Relaxed surfaces of Zn2LiAlO4 (Pmn21)

Miller indices refer to the conventional cell with roughly a = 6.3 Å, b = 5.5 Å, c = 5.1 Å. A slab's termination, or an adsorbate's site, needn't be the most stable one. Unless it was free, the lattice is the bulk crystal's, which may come from another functional.

A (110) slab (6 Al, 6 Li, 24 O and 12 Zn atoms), relaxed in r2SCAN:
48
Lattice="5.062 0 0 0 8.3589 0 0 0 25.7232" pbc="T T F"
Li 2.495 7.617 7.091
O 0.672 7.857 7.148
O 3.139 5.895 7.501
Zn 4.966 6.219 7.572
O 0.596 2.247 8.168
Al 0.046 0.585 8.34
O 3.325 0.588 8.363
Zn 2.463 2.268 8.357
O 0.78 5.305 9.047
Al 2.547 5.327 9.025
O 3.113 3.683 9.429
Zn 0.02 3.573 9.47
O 0.573 0.01 9.963
Zn 2.549 8.235 10.075
O 3.114 6.391 10.34
Li 0.04 6.499 10.47
Li 2.559 2.953 11.226
O 0.582 3.029 11.29
Zn 0.019 1.152 11.455
O 3.101 1.057 11.567
Zn 2.549 5.877 12.144
O 0.576 5.753 12.236
Al 0.01 4.107 12.565
O 3.304 4.127 12.587
O 0.773 0.476 13.136
Al 2.541 0.496 13.158
O 3.107 7.208 13.487
Zn 0.018 7.085 13.579
O 0.57 3.546 14.156
Zn 2.55 3.451 14.268
O 3.113 1.574 14.433
Li 0.028 1.65 14.497
Li 2.571 6.463 15.253
O 0.583 6.571 15.384
Zn 0.018 4.727 15.648
O 3.104 4.593 15.76
O 0.582 0.92 16.295
Zn 2.551 1.029 16.253
Al 0.016 7.635 16.699
O 3.311 7.657 16.676
Zn 4.994 2.335 17.366
O 0.794 4.015 17.36
Al 2.577 4.018 17.383
O 3.127 2.356 17.556
Zn 2.435 6.743 18.152
O 0.608 7.066 18.223
O 3.203 5.105 18.575
Li 5.026 5.345 18.633

A (230) slab (14 Al, 14 Li, 56 O and 28 Zn atoms), relaxed in r2SCAN:
112
Lattice="5.062 0 0 0 21.955 0 0 0 26.5965" pbc="T T F"
O 3.141 19.595 7.109
Li 2.5 21.351 7.056
Zn 4.96 19.903 7.222
O 0.68 21.587 7.156
Al 0.054 0.476 8.528
O 3.334 0.477 8.55
O 0.788 18.687 8.47
Al 2.564 18.66 8.455
Li 2.499 7.6 8.634
O 3.106 17.01 8.617
O 0.605 2.14 8.689
O 3.146 5.841 8.738
O 0.676 7.829 8.741
Zn 2.472 2.121 8.879
Zn 4.976 6.136 8.861
Zn 4.927 17.088 8.856
Li 2.54 15.901 10.032
O 3.115 19.526 9.959
O 0.582 21.557 10.013
O 0.788 4.972 10.146
Al 2.555 4.993 10.126
Al 0.05 8.678 10.11
O 3.328 8.68 10.134
Li 0.049 19.656 10.132
Zn 2.56 21.38 10.076
Zn 0.028 3.187 10.224
O 3.121 3.305 10.206
O 0.59 10.352 10.227
O 3.094 14.069 10.262
O 0.605 16.052 10.318
Zn 2.457 10.33 10.403
Zn 4.912 14.303 10.429
O 3.12 5.795 11.62
O 0.582 7.825 11.602
Zn 2.58 18.674 11.628
Zn 0.027 0.441 11.694
Zn 2.555 7.654 11.679
O 3.101 11.53 11.722
O 0.764 13.189 11.679
Al 2.531 13.221 11.663
O 0.596 18.553 11.727
O 3.109 0.312 11.774
Li 2.569 2.238 11.825
Li 0.049 5.875 11.774
Zn 0.007 11.389 11.763
Al 0.03 16.887 11.794
O 3.33 16.874 11.793
O 0.591 2.313 11.909
O 3.108 13.994 13.157
O 0.585 15.998 13.225
O 3.116 19.728 13.226
O 0.783 21.402 13.211
Al 2.552 21.409 13.227
Zn 2.558 4.933 13.292
Zn 0.042 8.649 13.303
Li 2.557 10.466 13.318
Li 0.026 14.072 13.278
Zn 2.573 15.888 13.294
Zn 0.027 19.605 13.304
Al 0.021 3.129 13.37
O 3.314 3.135 13.386
O 0.585 4.81 13.371
O 3.116 8.539 13.372
O 0.577 10.544 13.44
O 3.122 0.269 14.687
Li 0.038 0.344 14.771
O 0.578 2.271 14.823
O 0.799 7.664 14.804
Al 2.561 7.651 14.802
Zn 2.538 13.148 14.833
Li 2.58 18.663 14.823
Zn 2.558 2.142 14.903
O 3.127 5.984 14.869
Al 0 11.317 14.934
O 3.295 11.348 14.917
O 0.57 13.008 14.874
Zn 0.024 16.883 14.917
Zn 0.049 5.864 14.968
O 3.113 16.712 14.994
O 0.589 18.743 14.977
Zn 2.381 10.234 16.168
Zn 4.988 14.207 16.193
O 3.136 8.485 16.279
O 0.563 10.469 16.334
O 3.121 14.185 16.369
O 0.59 21.232 16.391
Zn 2.559 21.35 16.373
Zn 0.029 3.158 16.52
Li 2.58 4.881 16.465
O 0.797 15.857 16.462
Al 2.581 15.859 16.486
Al 0.024 19.544 16.47
O 3.319 19.566 16.45
O 3.113 2.981 16.584
O 0.584 5.011 16.638
Li 0.009 8.636 16.564
Zn 5.003 0.461 17.718
Zn 2.396 7.449 17.74
Zn 2.445 18.401 17.736
O 3.136 0.442 17.907
O 3.207 16.709 17.856
O 0.615 18.696 17.859
O 0.803 2.105 18.047
O 0.575 7.528 17.979
Li 5.03 16.938 17.963
Al 2.585 2.107 18.068
Al 0.033 5.877 18.142
O 3.319 5.851 18.127
O 3.211 2.95 19.441
Zn 2.429 4.634 19.374
Li 5.031 3.186 19.541
O 0.61 4.942 19.488

A (010) slab (4 Al, 4 Li, 16 O and 8 Zn atoms), relaxed in r2SCAN:
32
Lattice="5.062 0 0 0 6.3645 0 0 0 23.041" pbc="T T F"
O 3.098 1.69 7.089
O 3.098 4.675 7.089
Zn 4.912 1.592 7.348
Zn 4.912 4.773 7.348
Li 2.543 0 7.762
O 0.778 3.182 7.841
Al 2.555 3.182 7.803
O 0.619 0 8.096
O 3.13 3.182 9.524
Al 0.049 0 9.794
O 3.352 0 9.772
Li 0.053 3.182 9.778
Zn 2.593 1.614 10.547
Zn 2.593 4.751 10.547
O 0.614 1.47 10.585
O 0.614 4.895 10.585
Zn 0.062 1.568 12.494
O 3.145 1.712 12.456
O 3.145 4.652 12.456
Zn 0.062 4.796 12.494
Al 2.58 3.182 13.247
Li 2.584 0 13.263
O 0.821 3.182 13.269
O 0.599 0 13.517
O 3.15 3.182 14.945
Al 0.024 0 15.238
O 3.309 0 15.2
Li 0.012 3.182 15.279
Zn 2.381 1.591 15.693
Zn 2.381 4.774 15.693
O 0.567 1.493 15.952
O 0.567 4.872 15.952

A (120) slab (10 Al, 10 Li, 40 O and 20 Zn atoms), relaxed in r2SCAN:
80
Lattice="5.062 0 0 0 13.8345 0 0 0 27.3199" pbc="T T F"
O 3.139 3.61 7.084
Zn 4.96 3.9 7.236
Li 2.495 5.359 7.232
O 0.675 5.585 7.364
O 3.106 0.863 8.291
O 0.786 2.542 8.327
Al 2.564 2.52 8.31
Zn 4.93 0.902 8.529
Al 0.047 6.266 8.822
O 3.327 6.27 8.844
O 0.595 7.903 9.184
Zn 2.464 7.861 9.365
Li 2.547 13.417 9.568
O 3.104 11.576 9.666
O 3.114 3.217 9.901
Zn 4.927 11.781 9.858
O 0.608 13.543 9.861
Li 0.049 3.318 10.082
Zn 2.555 5.04 10.234
O 0.577 5.226 10.195
Zn 0.014 8.743 10.838
O 3.109 8.884 10.823
O 0.773 10.537 10.979
Al 2.542 10.57 10.96
Al 0.04 0.382 11.42
O 3.34 0.373 11.43
O 0.6 2.049 11.538
Zn 2.583 2.173 11.456
O 3.103 5.727 12.025
Zn 0.021 5.854 11.963
Li 2.563 7.63 12.31
O 0.586 7.69 12.404
O 3.12 11.177 12.53
Li 0.044 11.235 12.714
O 0.606 13.176 12.73
Zn 2.584 13.048 12.795
Zn 0.027 2.897 13.229
O 3.116 3.038 13.167
O 0.778 4.697 13.356
Al 2.547 4.704 13.367
Al 0.016 8.325 13.953
O 3.309 8.332 13.964
Zn 2.558 10.132 14.091
O 0.585 9.991 14.153
Zn 0.053 13.815 14.525
Li 2.574 1.794 14.606
O 3.137 13.687 14.589
O 0.589 1.852 14.79
O 3.117 5.339 14.916
Li 0.032 5.399 15.01
O 0.572 7.302 15.295
Zn 2.552 7.175 15.357
O 3.131 10.98 15.782
Zn 0.052 10.856 15.864
Al 2.571 12.647 15.9
O 0.809 12.656 15.89
O 3.304 2.492 16.341
Al 0.011 2.459 16.36
O 0.578 4.145 16.497
Zn 2.545 4.287 16.482
O 3.108 7.803 17.125
Zn 0.024 7.989 17.086
Li 2.58 9.711 17.238
O 0.583 9.812 17.419
Zn 2.396 1.248 17.462
O 3.139 13.32 17.459
O 0.573 1.453 17.653
Li 0.016 13.446 17.752
Zn 4.995 5.169 17.955
O 3.125 5.126 18.136
O 0.796 6.759 18.476
Al 2.578 6.763 18.498
Zn 2.399 12.127 18.791
Al 0.033 10.509 19.01
O 3.317 10.487 18.993
O 0.575 12.166 19.029
O 3.206 7.444 19.956
Li 5.026 7.67 20.088
Zn 2.429 9.129 20.084
O 0.608 9.419 20.236
